Relaxed crystal structures

K4Na2O (I4/mmm), relaxed in r2SCAN+rVV10:
{"group": "I4/mmm", "cell": {"a": 5.29, "c": 21.724}, "sites": [["O", "2a", 0, 0, 0], ["K", "4c", 0, 0.5, 0], ["K", "4e", 0, 0, 0.1176], ["Na", "4e", 0, 0, 0.2966]]}

K4Ag2O (I4/mmm), relaxed in r2SCAN+rVV10:
{"group": "I4/mmm", "cell": {"a": 5.214, "c": 16.958}, "sites": [["O", "2a", 0, 0, 0], ["K", "4c", 0, 0.5, 0], ["K", "4e", 0, 0, 0.1514], ["Ag", "4e", 0, 0, 0.3534]]}

K4TeSe2 (R-3m), relaxed in r2SCAN+rVV10:
{"group": "R-3m", "cell": {"a": 5.412, "c": 30.012}, "sites": [["K", "6c", 0, 0, 0.2066], ["K", "6c", 0, 0, 0.3845], ["Te", "3a", 0, 0, 0], ["Se", "6c", 0, 0, 0.0975]]}

K4MgSb2 (R-3m), relaxed in r2SCAN+rVV10:
{"group": "R-3m", "cell": {"a": 6.066, "c": 29.502}, "sites": [["K", "6c", 0, 0, 0.2084], ["K", "6c", 0, 0, 0.3948], ["Mg", "3a", 0, 0, 0], ["Sb", "6c", 0, 0, 0.0896]]}

K4OBr2 (C2/m), relaxed in r2SCAN+rVV10:
{"group": "C2/m", "cell": {"a": 11.811, "b": 4.205, "c": 8.841, "beta": 107.7}, "sites": [["O", "2a", 0, 0, 0], ["K", "4i", 0.6223, 0, 0.9509], ["K", "4i", 0.1041, 0, 0.3018], ["Br", "4i", 0.8183, 0, 0.3108]]}

K4Au2O (I4/mmm), relaxed in r2SCAN+rVV10:
{"group": "I4/mmm", "cell": {"a": 5.126, "c": 16.43}, "sites": [["O", "2a", 0, 0, 0], ["K", "4c", 0, 0.5, 0], ["K", "4e", 0, 0, 0.1559], ["Au", "4e", 0, 0, 0.3572]]}
